Relaxed structures from a DFT study of Li on Al's site in Al2O3 (R-3c)

They can include metastable forms and reference structures, such as a clean host or a free molecule. Learned potentials proposed many of the starting structures, and made any amorphous part.

A periodic cell (Al75LiO114, charge -1, net moment 1 μB), relaxed in DD-r2SCAN (32.2% exact exchange):
190
Lattice="4.7188 10.8976 -4.2966 7.0782 -9.5354 -4.2966 -11.797 -1.3622 -4.2966" pbc="T T T"
O -0.726 -1.474 -11.813
O 1.635 0.11 -11.816
O -0.914 1.365 -11.818
Al -0.001 0.001 -10.983
Al 0 -2.728 -10.51
Al -2.356 1.363 -10.507
Al 2.357 1.365 -10.515
O -1.641 -5.338 -9.667
O -3.81 -4.074 -9.655
O 0.912 -4.092 -9.672
O -1.633 -2.834 -9.667
O 3.08 -2.83 -9.665
O 0.719 -1.254 -9.675
O 5.435 -1.252 -9.66
O -3.984 -1.249 -9.668
O -1.445 -0.001 -9.671
O 3.274 0 -9.675
O -3.989 1.255 -9.667
O 0.722 1.251 -9.674
O 5.439 1.252 -9.664
O -1.639 2.84 -9.675
O 3.082 2.833 -9.674
O -3.806 4.09 -9.668
O 0.911 4.089 -9.676
O -1.64 5.343 -9.666
Al 2.349 -1.349 -8.857
Al -0.006 -5.458 -8.839
Al -4.722 -5.442 -8.823
Al -2.352 -1.364 -8.826
Al 7.077 -1.363 -8.825
Al -4.72 2.727 -8.83
Al -0.002 2.728 -8.835
Al 4.714 2.726 -8.828
Al -2.362 6.816 -8.833
Al -4.718 -8.166 -8.367
Al -2.362 -4.09 -8.36
Al 2.358 -4.1 -8.368
Al 0.004 0.008 -8.351
Al 4.715 0.007 -8.356
Al 9.439 0.002 -8.358
Al -2.361 4.089 -8.357
Al 2.36 4.089 -8.361
Al -4.725 8.174 -8.366
Al -4.699 0.006 -8.35
O 4.009 3.983 -7.552
O -0.914 -9.536 -7.519
O -3.083 -8.283 -7.521
O -5.449 -6.699 -7.513
O -0.723 -6.704 -7.521
O 1.446 -5.454 -7.523
O -3.274 -5.443 -7.513
O -5.443 -4.197 -7.513
O -0.727 -4.206 -7.524
O 3.988 -4.192 -7.52
O -3.067 -2.616 -7.513
O 1.615 -2.636 -7.539
O 6.352 -2.611 -7.515
O -5.572 -1.38 -7.511
O -0.909 -1.363 -7.521
O 3.799 -1.36 -7.503
O 8.52 -1.35 -7.514
O -3.07 -0.109 -7.515
O 1.644 -0.122 -7.529
O 6.351 -0.109 -7.516
O -5.426 1.475 -7.517
O -0.742 1.482 -7.55
O 3.984 1.453 -7.51
O 8.715 1.474 -7.52
O -3.272 2.729 -7.519
O 1.431 2.741 -7.548
O 6.164 2.717 -7.521
O -5.445 3.976 -7.524
O -0.731 3.983 -7.524
O 8.713 3.976 -7.52
O -7.797 5.561 -7.518
O -3.086 5.561 -7.519
O 1.635 5.558 -7.522
O -5.63 6.809 -7.515
O -0.917 6.811 -7.517
O -3.085 8.063 -7.518
Al -7.082 -6.811 -6.683
Al -2.362 -6.811 -6.688
Al 2.364 -6.814 -6.685
Al -4.7 -2.731 -6.672
Al -0.028 -2.741 -6.681
Al 4.726 -2.73 -6.673
Al 9.437 -2.716 -6.685
Al -7.09 1.343 -6.706
Al -2.352 1.366 -6.679
Al 7.08 1.361 -6.679
Al -4.723 5.444 -6.69
Al -0.001 5.443 -6.677
Al 4.714 5.44 -6.683
Al -2.362 9.537 -6.685
Al 2.321 1.426 -6.626
Al 2.303 -1.46 -6.275
Al 2.359 -9.535 -6.204
Al -4.723 -5.45 -6.206
Al 0 -5.459 -6.211
Al 4.722 -5.452 -6.209
Al 7.075 -1.356 -6.2
Al -7.075 -1.341 -6.187
Al -2.348 -1.35 -6.194
Al -9.462 2.729 -6.226
Al -4.722 2.718 -6.209
Al -0.003 2.719 -6.21
Al 4.714 2.72 -6.204
Al -2.36 6.81 -6.208
Al 2.36 6.795 -6.195
Al 7.073 6.814 -6.208
O 3.185 -0.002 -5.501
O 0.89 1.34 -5.467
O 3.085 -8.066 -5.368
O 0.918 -6.817 -5.376
O 5.629 -6.81 -5.371
O -1.639 -5.558 -5.377
O 3.083 -5.564 -5.373
O -8.713 -3.978 -5.374
O -3.996 -3.979 -5.367
O 0.718 -3.985 -5.376
O 5.437 -3.97 -5.368
O -6.162 -2.72 -5.366
O -1.447 -2.731 -5.374
O 3.261 -2.743 -5.383
O -8.716 -1.478 -5.363
O -3.983 -1.474 -5.357
O 0.726 -1.489 -5.383
O 5.438 -1.461 -5.358
O -1.62 0.115 -5.367
O -8.519 1.363 -5.371
O -3.799 1.361 -5.37
O 5.649 1.356 -5.369
O -6.352 2.613 -5.371
O -1.639 2.62 -5.375
O 3.106 2.636 -5.449
O -3.996 4.197 -5.374
O 0.714 4.2 -5.379
O 5.452 4.195 -5.38
O 3.27 5.431 -5.371
O -1.451 5.453 -5.37
O 0.716 6.705 -5.373
O 5.438 6.697 -5.372
O 3.075 8.274 -5.362
O 0.91 9.535 -5.368
O 7.789 -5.542 -5.338
O -6.335 0.11 -5.339
Al -9.441 0.004 -4.553
Al 4.727 -8.176 -4.54
Al -2.359 -4.088 -4.526
Al 2.352 -4.098 -4.53
Al -4.707 0.002 -4.524
Al 0.083 0.044 -4.532
Al 2.358 3.989 -4.532
Al -2.354 4.088 -4.533
Al 4.716 8.167 -4.534
Al 4.774 0.031 -4.44
Al 2.36 -6.819 -4.06
Al -4.719 -2.725 -4.052
Al -0.004 -2.713 -4.05
Al 4.716 -2.722 -4.057
Al -7.075 1.358 -4.07
Al -2.34 1.353 -4.061
Al 0.02 5.444 -4.053
Al 4.701 5.438 -4.065
Li 2.341 1.439 -3.817
O 1.637 -5.347 -3.225
O -0.915 -4.09 -3.223
O 3.805 -4.089 -3.225
O 1.636 -2.853 -3.223
O -3.087 -2.842 -3.217
O -5.439 -1.256 -3.21
O -0.753 -1.272 -3.223
O 4.001 -1.259 -3.229
O 1.4 -0.086 -3.221
O -3.274 0.001 -3.218
O 4.109 1.211 -3.192
O -5.439 1.252 -3.215
O -0.717 1.259 -3.227
O -3.081 2.832 -3.226
O 1.592 2.96 -3.184
O -0.929 4.1 -3.218
O 3.815 4.083 -3.225
O 1.638 5.392 -3.221
Al -2.36 -1.368 -2.386
Al 2.352 -1.349 -2.406
Al 0.018 2.73 -2.403
Al 0.018 -0.016 -1.938
O 0.909 -1.376 -1.055
O -1.632 -0.115 -1.076
O 0.72 1.472 -1.076

A periodic cell (Al75LiO114, charge -2), relaxed in DD-r2SCAN (32.2% exact exchange):
190
Lattice="4.7188 10.8976 -4.2966 7.0782 -9.5354 -4.2966 -11.797 -1.3622 -4.2966" pbc="T T T"
O -0.729 -1.473 -11.808
O 1.635 0.109 -11.816
O -0.915 1.364 -11.816
Al 0 0.001 -10.978
Al 0.001 -2.725 -10.504
Al -2.358 1.363 -10.505
Al 2.359 1.362 -10.513
O -1.641 -5.336 -9.663
O -3.809 -4.073 -9.654
O 0.91 -4.091 -9.668
O -1.634 -2.832 -9.664
O 3.075 -2.838 -9.675
O -3.987 -1.25 -9.67
O 0.722 -1.255 -9.672
O 5.443 -1.251 -9.673
O -1.446 -0.002 -9.673
O 3.274 -0.001 -9.679
O -3.988 1.255 -9.668
O 0.721 1.251 -9.679
O 5.444 1.253 -9.672
O -1.637 2.841 -9.675
O 3.082 2.836 -9.679
O -3.806 4.09 -9.67
O 0.911 4.088 -9.672
O -1.639 5.343 -9.668
Al -0.005 -5.456 -8.835
Al -4.723 -5.442 -8.825
Al -2.357 -1.358 -8.823
Al 2.358 -1.356 -8.828
Al 7.072 -1.362 -8.823
Al -4.72 2.722 -8.831
Al 0.005 2.722 -8.828
Al 4.713 2.72 -8.828
Al -2.363 6.818 -8.835
Al -4.716 -8.168 -8.369
Al -2.357 -4.087 -8.355
Al 2.358 -4.087 -8.359
Al 9.436 0.002 -8.355
Al -2.36 4.087 -8.359
Al -4.725 8.173 -8.369
Al -4.734 -0.015 -8.35
Al 0.012 0.008 -8.346
Al 4.705 0.007 -8.346
Al 2.359 4.071 -8.346
O 3.812 -1.39 -7.558
O -0.751 1.48 -7.558
O 4.016 3.997 -7.558
O -0.913 -9.536 -7.52
O -3.083 -8.282 -7.52
O -5.446 -6.7 -7.513
O -0.721 -6.701 -7.52
O 1.447 -5.451 -7.521
O -3.272 -5.444 -7.512
O -5.441 -4.201 -7.515
O -0.72 -4.197 -7.52
O 3.991 -4.199 -7.521
O -3.069 -2.617 -7.512
O 1.633 -2.625 -7.525
O 6.355 -2.613 -7.518
O -5.589 -1.389 -7.514
O -0.911 -1.361 -7.52
O 8.519 -1.349 -7.512
O -3.082 -0.112 -7.518
O 1.64 -0.118 -7.536
O 6.351 -0.108 -7.52
O -5.429 1.478 -7.517
O 4 1.48 -7.536
O 8.713 1.475 -7.52
O -3.274 2.729 -7.521
O 1.436 2.725 -7.536
O 6.174 2.726 -7.525
O -5.446 3.978 -7.523
O -0.73 3.984 -7.525
O 8.715 3.979 -7.521
O -7.799 5.562 -7.515
O -3.085 5.558 -7.521
O 1.636 5.555 -7.52
O -5.632 6.808 -7.513
O -0.916 6.808 -7.52
O -3.084 8.061 -7.52
Al -7.081 -6.808 -6.685
Al -2.36 -6.812 -6.681
Al 2.363 -6.811 -6.685
Al -4.709 -2.726 -6.681
Al 0.004 -2.723 -6.676
Al 4.716 -2.721 -6.683
Al 9.434 -2.715 -6.681
Al -7.095 1.341 -6.707
Al -2.356 1.362 -6.683
Al 7.074 1.365 -6.676
Al -4.721 5.445 -6.685
Al -0.001 5.444 -6.676
Al 4.716 5.445 -6.683
Al -2.361 9.536 -6.681
Al 2.359 1.362 -6.544
Al 2.358 -9.534 -6.207
Al -4.72 -5.45 -6.207
Al 0 -5.452 -6.208
Al 4.727 -5.45 -6.211
Al -2.347 -1.354 -6.194
Al 2.362 -1.356 -6.215
Al 7.064 -1.355 -6.194
Al -7.068 -1.343 -6.228
Al -9.46 2.724 -6.228
Al -4.725 2.717 -6.211
Al 0.003 2.719 -6.215
Al 4.712 2.724 -6.215
Al -2.362 6.812 -6.208
Al 2.359 6.795 -6.194
Al 7.074 6.819 -6.211
O 3.113 0.055 -5.455
O 0.85 1.363 -5.455
O 3.114 2.668 -5.455
O 3.087 -8.064 -5.371
O 0.919 -6.815 -5.378
O 5.629 -6.809 -5.369
O -1.639 -5.559 -5.376
O 3.085 -5.561 -5.373
O -8.716 -3.981 -5.369
O -3.995 -3.98 -5.368
O 0.721 -3.985 -5.371
O 5.441 -3.974 -5.371
O -6.161 -2.722 -5.367
O -1.449 -2.734 -5.373
O 3.27 -2.738 -5.382
O -8.713 -1.479 -5.365
O -3.983 -1.476 -5.357
O 0.719 -1.487 -5.376
O 5.433 -1.466 -5.366
O -1.627 0.114 -5.366
O -8.52 1.367 -5.365
O -3.803 1.36 -5.371
O 5.646 1.366 -5.376
O -6.352 2.615 -5.369
O -1.647 2.623 -5.382
O -3.999 4.195 -5.373
O 0.712 4.207 -5.376
O 5.454 4.201 -5.382
O 3.271 5.438 -5.366
O -1.453 5.454 -5.371
O 0.716 6.707 -5.373
O 5.439 6.699 -5.371
O 3.072 8.273 -5.357
O 0.909 9.536 -5.368
O 7.791 -5.542 -5.34
O -6.336 0.11 -5.34
Al -9.438 0 -4.557
Al 4.726 -8.174 -4.538
Al -2.357 -4.092 -4.527
Al 2.357 -4.085 -4.535
Al -4.711 0 -4.528
Al 0.089 0.049 -4.528
Al 4.631 0.052 -4.528
Al 2.357 3.984 -4.528
Al -2.358 4.087 -4.535
Al 4.714 8.166 -4.528
Al 2.36 -6.812 -4.062
Al -4.721 -2.727 -4.058
Al -0.006 -2.705 -4.053
Al 4.718 -2.705 -4.065
Al -7.076 1.357 -4.072
Al -2.342 1.352 -4.065
Al 0.019 5.443 -4.053
Al 4.701 5.438 -4.065
Li 2.359 1.362 -3.914
O 1.64 -5.341 -3.225
O -0.916 -4.087 -3.221
O 3.808 -4.085 -3.227
O -3.092 -2.845 -3.216
O 1.634 -2.849 -3.221
O -5.439 -1.257 -3.215
O -0.768 -1.277 -3.217
O 3.993 -1.264 -3.219
O 1.365 -0.084 -3.186
O -3.278 0.001 -3.218
O 4.108 1.225 -3.186
O -5.44 1.254 -3.216
O -0.733 1.26 -3.219
O -3.083 2.83 -3.227
O 1.603 2.945 -3.186
O -0.926 4.095 -3.221
O 3.816 4.09 -3.219
O 1.637 5.39 -3.217
Al -2.367 -1.37 -2.384
Al 2.348 -1.338 -2.411
Al 0.026 2.721 -2.411
Al 0.011 -0.019 -1.932
O -1.637 -0.115 -1.07
O 0.716 1.474 -1.068
O 0.903 -1.38 -1.043

A periodic cell (Al75LiO114), relaxed in r2SCAN:
190
Lattice="4.7594 10.9914 -4.332 7.1392 -9.6175 -4.332 -11.8986 -1.3739 -4.332" pbc="T T T"
O -0.717 -1.479 -11.913
O 1.745 0.161 -11.909
O -0.888 1.379 -11.907
Al -0.002 -0.01 -11.079
Al 0.001 -2.755 -10.581
Al -2.388 1.375 -10.568
Al 2.258 1.388 -10.501
O -1.665 -5.364 -9.761
O 3.108 -2.852 -9.757
O 0.737 -1.245 -9.765
O 3.323 0.047 -9.833
O 5.49 1.258 -9.779
O 3.137 2.824 -9.795
O 0.934 4.1 -9.757
O -3.844 -4.112 -9.741
O 0.918 -4.128 -9.75
O -1.656 -2.841 -9.75
O -4.05 -1.261 -9.727
O 5.49 -1.273 -9.744
O -1.466 -0.002 -9.739
O -4.047 1.264 -9.725
O 0.674 1.27 -9.728
O -1.657 2.854 -9.731
O -3.835 4.116 -9.745
O -1.641 5.368 -9.748
Al -0.013 -5.559 -8.907
Al -4.758 -5.487 -8.901
Al -2.394 -1.371 -8.896
Al 2.387 -1.367 -8.926
Al 7.151 -1.371 -8.898
Al -4.774 2.754 -8.897
Al -0.021 2.768 -8.881
Al 4.775 2.753 -8.925
Al -2.378 6.842 -8.908
Al -4.724 -8.247 -8.433
Al -2.366 -4.116 -8.417
Al 2.363 -4.125 -8.427
Al -4.783 0.005 -8.396
Al -0.022 0.002 -8.41
Al 4.773 0.015 -8.434
Al 9.523 0.007 -8.41
Al -2.396 4.107 -8.417
Al 2.378 4.133 -8.43
Al -4.748 8.245 -8.433
O -2.995 -8.393 -7.593
O -5.468 -6.773 -7.575
O -3.307 -5.489 -7.578
O 1.473 -5.496 -7.584
O -5.494 -4.234 -7.58
O -0.727 -4.177 -7.585
O 4.026 -4.224 -7.588
O -3.12 -2.631 -7.57
O 1.653 -2.619 -7.594
O 6.404 -2.626 -7.581
O -0.931 -1.361 -7.577
O 3.837 -1.354 -7.608
O 8.597 -1.366 -7.571
O -3.123 -0.112 -7.571
O 1.657 -0.096 -7.611
O 6.412 -0.101 -7.583
O -0.741 1.489 -7.569
O 4.029 1.484 -7.597
O -3.323 2.731 -7.572
O 1.459 2.749 -7.595
O 6.22 2.74 -7.58
O -5.489 4.012 -7.611
O -0.739 4.007 -7.577
O 4.029 4.001 -7.594
O 8.806 4.01 -7.559
O -7.869 5.619 -7.587
O -3.111 5.596 -7.581
O 1.644 5.603 -7.58
O -5.675 6.877 -7.583
O -0.919 6.852 -7.58
O -3.089 8.119 -7.592
O -0.753 -6.628 -7.55
O -5.707 -1.359 -7.523
O -5.538 1.441 -7.52
O 8.806 1.488 -7.549
Al -2.331 -6.851 -6.768
Al 4.752 -2.742 -6.752
Al 4.759 5.492 -6.753
Al -2.269 9.558 -6.762
Al -7.127 -6.87 -6.736
Al 2.387 -6.876 -6.745
Al -4.765 -2.754 -6.725
Al -0.002 -2.735 -6.747
Al 9.519 -2.737 -6.734
Al -2.396 1.366 -6.724
Al 2.379 1.38 -6.742
Al 7.142 1.375 -6.724
Al -7.24 1.479 -6.697
Al -4.77 5.484 -6.743
Al 0.001 5.49 -6.736
Al -4.744 -5.506 -6.258
Al -0.006 -5.49 -6.278
Al 4.763 -5.495 -6.253
Al -7.202 -1.477 -6.292
Al 2.376 -1.37 -6.27
Al 4.759 2.747 -6.265
Al -9.56 2.785 -6.279
Al -2.383 6.849 -6.259
Al 2.379 6.868 -6.259
Al 7.141 6.856 -6.26
Al 2.43 -9.586 -6.208
Al -2.397 -1.37 -6.242
Al 7.135 -1.372 -6.25
Al -4.782 2.732 -6.241
Al -0.012 2.742 -6.247
O -8.685 1.4 -5.557
O -8.843 -1.531 -5.474
O -6.411 2.654 -5.486
O 3.147 -8.125 -5.355
O 0.937 -6.867 -5.411
O 5.694 -6.867 -5.41
O -1.654 -5.608 -5.387
O 3.12 -5.605 -5.411
O 7.858 -5.6 -5.41
O -8.792 -4.028 -5.419
O -4.023 -4.013 -5.411
O 0.729 -4.006 -5.421
O 5.489 -4.004 -5.415
O -6.226 -2.787 -5.42
O -1.463 -2.737 -5.406
O 3.3 -2.745 -5.43
O -4.059 -1.469 -5.394
O 0.73 -1.479 -5.427
O 5.483 -1.474 -5.413
O -1.652 0.112 -5.413
O 3.105 0.115 -5.421
O -3.862 1.346 -5.396
O 0.919 1.37 -5.429
O 5.672 1.373 -5.409
O -1.664 2.634 -5.41
O 3.108 2.634 -5.424
O -4.032 4.231 -5.422
O 0.72 4.237 -5.429
O 5.485 4.227 -5.422
O -1.461 5.492 -5.412
O 3.297 5.499 -5.435
O 0.727 6.763 -5.414
O 5.487 6.758 -5.423
O 3.113 8.351 -5.41
O 0.944 9.625 -5.382
O -6.647 -0.134 -5.046
Al -9.463 0.047 -4.691
Al 4.789 -8.236 -4.552
Al -2.367 -4.123 -4.569
Al 2.378 -4.127 -4.585
Al 0 -0.001 -4.576
Al 4.746 0.01 -4.582
Al -2.391 4.122 -4.567
Al 2.371 4.129 -4.592
Al 4.763 8.242 -4.573
Al -4.725 0.005 -4.426
Al 2.396 -6.874 -4.088
Al -4.735 -2.775 -4.086
Al -0.001 -2.753 -4.1
Al 4.759 -2.759 -4.103
Al -2.372 1.375 -4.076
Al 2.376 1.386 -4.085
Al -0.011 5.503 -4.091
Al 4.754 5.51 -4.107
Li -6.989 1.603 -3.946
O -7.585 -0.168 -3.846
O -0.915 -4.125 -3.253
O 3.842 -4.127 -3.252
O 1.647 -2.87 -3.26
O 4.009 -1.281 -3.271
O 1.453 0.001 -3.261
O 1.611 2.878 -3.3
O 3.804 4.164 -3.297
O 1.631 5.405 -3.255
O 1.656 -5.39 -3.248
O -3.088 -2.873 -3.243
O -5.379 -1.326 -3.182
O -0.711 -1.269 -3.244
O -3.223 -0.022 -3.223
O -5.334 1.225 -3.177
O -0.723 1.263 -3.249
O 4.038 1.263 -3.218
O -3.089 2.868 -3.24
O -0.924 4.132 -3.248
Al -2.353 -1.392 -2.393
Al 2.344 -1.394 -2.423
Al -0.007 2.752 -2.419
Al 0.001 0.004 -1.924
O 0.911 -1.377 -1.078
O -1.631 -0.11 -1.06
O 0.735 1.489 -1.09

A periodic cell (Al75LiO114, charge -2), relaxed in r2SCAN:
190
Lattice="4.7594 10.9914 -4.332 7.1392 -9.6175 -4.332 -11.8986 -1.3739 -4.332" pbc="T T T"
O -0.735 -1.486 -11.905
O 1.649 0.11 -11.914
O -0.923 1.376 -11.914
Al 0 0.001 -11.07
Al 0.001 -2.748 -10.588
Al -2.378 1.375 -10.589
Al 2.379 1.374 -10.597
O 3.102 -2.863 -9.755
O 0.728 -1.266 -9.752
O 5.489 -1.262 -9.752
O -1.458 -0.002 -9.752
O 3.302 -0.001 -9.759
O 0.727 1.262 -9.759
O 5.491 1.264 -9.752
O -1.651 2.866 -9.755
O 3.108 2.86 -9.759
O 0.919 4.123 -9.752
O -1.656 -5.382 -9.743
O -3.842 -4.108 -9.733
O 0.918 -4.126 -9.747
O -1.649 -2.857 -9.744
O -4.022 -1.261 -9.749
O -4.023 1.266 -9.748
O -3.839 4.125 -9.75
O -1.653 5.389 -9.747
Al -4.764 -5.489 -8.899
Al -0.005 -5.503 -8.91
Al -2.377 -1.369 -8.898
Al 2.378 -1.368 -8.902
Al 7.133 -1.374 -8.898
Al -4.761 2.745 -8.906
Al 0.006 2.745 -8.902
Al 4.754 2.744 -8.902
Al -2.384 6.877 -8.91
Al -4.757 -8.238 -8.436
Al -2.378 -4.123 -8.421
Al 2.378 -4.123 -8.426
Al -4.775 -0.016 -8.416
Al 0.012 0.008 -8.412
Al 4.746 0.007 -8.412
Al 9.517 0.002 -8.421
Al -2.38 4.123 -8.426
Al 2.379 4.106 -8.412
Al -4.766 8.243 -8.436
O -0.921 -9.618 -7.582
O -3.109 -8.354 -7.582
O -5.493 -6.758 -7.575
O -0.727 -6.759 -7.582
O -3.3 -5.491 -7.573
O 1.46 -5.498 -7.583
O -5.488 -4.237 -7.577
O -0.726 -4.234 -7.582
O 4.026 -4.236 -7.584
O -3.096 -2.64 -7.574
O 1.647 -2.647 -7.587
O 6.41 -2.636 -7.58
O -5.637 -1.401 -7.575
O -0.919 -1.372 -7.581
O 3.845 -1.402 -7.621
O 8.592 -1.361 -7.574
O -3.108 -0.113 -7.58
O 1.654 -0.12 -7.597
O 6.406 -0.109 -7.581
O -5.476 1.491 -7.579
O -0.758 1.492 -7.621
O 4.035 1.493 -7.597
O 8.788 1.488 -7.582
O 1.448 2.748 -7.597
O 6.227 2.75 -7.587
O -3.302 2.752 -7.584
O -5.493 4.013 -7.585
O -0.737 4.018 -7.587
O 4.05 4.031 -7.621
O 8.79 4.013 -7.583
O -7.866 5.61 -7.577
O -3.112 5.606 -7.583
O 1.65 5.603 -7.581
O -5.681 6.866 -7.575
O -0.924 6.866 -7.582
O -3.111 8.13 -7.582
Al -7.156 1.351 -6.765
Al -7.142 -6.866 -6.742
Al -2.38 -6.871 -6.738
Al 2.383 -6.87 -6.742
Al -4.75 -2.75 -6.738
Al 0.004 -2.746 -6.732
Al 4.757 -2.744 -6.74
Al 9.515 -2.738 -6.738
Al -2.376 1.373 -6.74
Al 7.135 1.377 -6.732
Al -4.762 5.492 -6.742
Al -0.001 5.49 -6.732
Al 4.757 5.492 -6.74
Al -2.381 9.618 -6.738
Al 2.379 1.374 -6.598
Al 2.378 -9.616 -6.256
Al -4.761 -5.497 -6.256
Al 0 -5.499 -6.257
Al 4.768 -5.497 -6.26
Al -7.128 -1.354 -6.278
Al 2.382 -1.368 -6.264
Al -9.542 2.747 -6.278
Al -4.765 2.741 -6.26
Al 0.003 2.742 -6.264
Al 4.752 2.747 -6.264
Al -2.383 6.871 -6.257
Al 7.135 6.878 -6.26
Al -2.367 -1.366 -6.243
Al 7.124 -1.367 -6.243
Al 2.38 6.853 -6.243
O 3.138 0.056 -5.499
O 0.859 1.375 -5.499
O 3.14 2.689 -5.499
O 3.114 -8.133 -5.415
O 0.927 -6.874 -5.423
O 5.678 -6.867 -5.413
O -1.653 -5.607 -5.42
O 3.111 -5.609 -5.418
O 7.857 -5.59 -5.383
O -8.791 -4.015 -5.413
O -4.03 -4.014 -5.412
O 0.727 -4.019 -5.416
O 5.488 -4.008 -5.416
O -1.461 -2.757 -5.417
O 3.298 -2.761 -5.426
O -6.214 -2.745 -5.411
O -8.789 -1.492 -5.41
O -4.017 -1.489 -5.401
O 0.725 -1.499 -5.42
O 5.48 -1.478 -5.41
O -6.391 0.111 -5.383
O -1.641 0.115 -5.41
O -8.593 1.378 -5.41
O -3.836 1.372 -5.416
O 5.694 1.378 -5.42
O -6.407 2.638 -5.413
O -1.661 2.645 -5.426
O -4.034 4.231 -5.418
O 0.718 4.243 -5.42
O 5.5 4.237 -5.426
O -1.465 5.501 -5.416
O 3.299 5.485 -5.41
O 0.722 6.765 -5.417
O 5.485 6.757 -5.416
O 3.098 8.344 -5.401
O 0.917 9.618 -5.412
Al 4.767 -8.244 -4.578
Al -2.378 -4.127 -4.566
Al 2.378 -4.12 -4.574
Al -9.519 0 -4.596
Al -4.752 0 -4.567
Al 0.091 0.05 -4.568
Al 4.669 0.054 -4.568
Al 2.377 4.017 -4.568
Al -2.378 4.122 -4.574
Al 4.755 8.236 -4.567
Al 2.38 -6.87 -4.094
Al -4.762 -2.75 -4.089
Al -0.006 -2.728 -4.084
Al 4.758 -2.727 -4.097
Al -7.137 1.368 -4.104
Al -2.362 1.364 -4.097
Al 0.02 5.49 -4.084
Al 4.741 5.485 -4.097
Li 2.379 1.374 -3.94
O 1.654 -5.387 -3.252
O 3.841 -4.12 -3.253
O -3.109 2.855 -3.253
O -0.924 -4.122 -3.248
O -3.119 -2.87 -3.242
O 1.648 -2.873 -3.247
O -5.486 -1.267 -3.241
O -0.775 -1.289 -3.243
O 4.027 -1.274 -3.246
O 1.377 -0.084 -3.212
O -3.306 0.001 -3.245
O 4.143 1.234 -3.212
O -5.487 1.265 -3.243
O -0.738 1.271 -3.246
O 1.618 2.971 -3.212
O -0.934 4.13 -3.247
O 3.848 4.125 -3.246
O 1.651 5.437 -3.243
Al -2.387 -1.382 -2.406
Al 2.368 -1.349 -2.433
Al 0.027 2.745 -2.433
Al 0.011 -0.02 -1.946
O 0.911 -1.392 -1.051
O -1.651 -0.116 -1.079
O 0.722 1.487 -1.078
